Trigonal Cs6OPo2 from first principles

This crystal was derived from K6OPo2 (P-3m1; itself a constructed crystal) by replacing K by Cs.

We optimised the atoms and lattice with plane-wave r2SCAN in our DFT code, keeping the symmetry. We then ran the hybrid HSE06 (VASP) on the result.

Computing times, on virtual CPUs of a shared AMD EPYC server
Method | k-points | One run
r2SCAN (our DFT code) | 4×4×4 | 60 s on 1 CPU
r2SCAN+D3(BJ)-ATM (our DFT code) | 4×4×4 | 35 s on 1 CPU
MS-B86bl (VASP) | 4×4×4 | not given
HSE06 (VASP) | 2×2×2 | not given
DD-r2SCANH (VASP) | 2×2×2 | not given
One run is the wall time to compute the 9-atom cell from scratch, at fixed geometry with those k-points, plus any analysis of its bands, orbitals and charges, which differs between methods. One run of DD-r2SCANH (VASP) leaves out the run for its permittivity.

Spin-orbit coupling splits the 6p bands of Po by 2 eV or more, so the gaps, masses and densities of states of a method without it are rough.

The crystal is trigonal (P-3m1). Its primitive cell in JSON:
{"lattice_angstrom": [[8.3229, 0.0, 0.0], [-4.1614, 7.2078, 0.0], [0.0, 0.0, 6.7349]], "species": ["O", "Cs", "Cs", "Cs", "Cs", "Cs", "Cs", "Po", "Po"], "fractional": [[0.0, 0.0, 0.0], [0.3383, 0.1691, 0.2268], [0.6617, 0.8309, 0.7732], [0.8309, 0.1691, 0.2268], [0.1691, 0.8309, 0.7732], [0.8309, 0.6617, 0.2268], [0.1691, 0.3383, 0.7732], [0.6667, 0.3333, 0.7467], [0.3333, 0.6667, 0.2533]]}

Property | r2SCAN | HSE06
Band gap (eV) | 1.85 | 2.20
Formation energy (eV/atom) | −1.168 | n/a
Volume per atom (Å³) | 44.89 | n/a
Mean static permittivity | 10.3 | n/a

In r2SCAN the gap is indirect; the valence edge is mainly Po p and O p. The hybrid DD-r2SCANH in the program VASP disagrees on the band gap, giving 3.03 eV. MS-B86bl in the program VASP disagrees on the volume per atom, giving 49.11 Å³. The machine-learned potential PET-MAD-S 1.6 has no result, as it shrinks the cell's volume by over 3%, and such a cell with this element isn't given.

At 0 K, r2SCAN finds no imaginary vibration at the zone centre.